Relaxed structures from a DFT study of one Ru atom on free-standing pristine monolayer 1H-MoS2, at 6% biaxial tension

They can include metastable forms and reference structures, such as a clean host or a free molecule. Learned potentials proposed many of the starting structures, and made any amorphous part.

A slab (27 Mo and 54 S atoms), relaxed in r2SCAN+rVV10:
81
Lattice="15.1323 8.7367 0 -15.1323 8.7367 0 0 0 17" pbc="T T F"
S -3.334 4.13 6.937
S 8.207 6.644 6.936
S -1.714 1.215 6.986
S 3.329 3.852 6.998
S 0.018 3.996 6.998
S -8.352 6.746 6.993
S 11.54 6.699 6.986
S 1.692 6.837 6.993
S 4.998 6.752 6.995
S -5.03 6.854 6.995
S -1.651 6.912 6.99
S -13.486 9.653 7.024
S -10.116 9.655 6.996
S -6.758 9.676 6.993
S 3.431 9.682 6.993
S 6.802 9.671 7.003
S -3.354 9.75 6.998
S 0.031 9.756 6.996
S -8.494 12.532 6.99
S -5.134 12.545 6.998
S 1.811 12.544 6.994
S 5.141 12.562 6.989
S 8.475 12.569 7.003
S -1.653 12.675 7.024
S 0.288 15.364 6.956
S 3.492 15.455 6.994
S 10.28 9.596 7.055
Mo 0.015 2.078 8.5
Mo -3.291 2.338 8.5
Mo 4.995 4.802 8.5
Mo -5.016 4.926 8.5
Mo 1.692 4.905 8.5
Mo -1.664 5.004 8.5
Mo 9.78 7.503 8.5
Mo -10.02 7.711 8.499
Mo 6.676 7.703 8.5
Mo -6.718 7.76 8.5
Mo -3.344 7.832 8.5
Mo 0.028 7.833 8.5
Mo 3.37 7.759 8.499
Mo 12.143 8.52 8.5
Mo -11.796 10.637 8.499
Mo -8.453 10.618 8.5
Mo -5.084 10.641 8.5
Mo 1.762 10.644 8.499
Mo 5.122 10.636 8.499
Mo 8.494 10.626 8.5
Mo -1.661 10.719 8.499
Mo -6.848 13.498 8.5
Mo -3.475 13.507 8.5
Mo 3.483 13.519 8.498
Mo 6.8 13.541 8.499
Mo 0.169 13.551 8.498
Mo 1.799 16.374 8.498
S 10.28 9.596 9.945
S -1.714 1.215 10.014
S 3.329 3.852 10.002
S 0.018 3.996 10.002
S -8.353 6.746 10.005
S 11.54 6.699 10.014
S 1.692 6.837 10.007
S 4.998 6.752 10.004
S -5.031 6.855 10.004
S -1.651 6.912 10.01
S -13.485 9.653 9.975
S -10.116 9.654 10.002
S -6.758 9.675 10.007
S 3.431 9.683 10.005
S 6.802 9.671 9.996
S -3.354 9.75 10.002
S 0.031 9.756 10.002
S -8.494 12.532 10.01
S -5.134 12.545 10.002
S 1.811 12.544 10.003
S 5.14 12.562 10.008
S 8.475 12.57 9.996
S -1.653 12.675 9.975
S 0.287 15.364 10.04
S 3.491 15.455 10.003
S -3.334 4.13 10.064
S 8.206 6.644 10.064
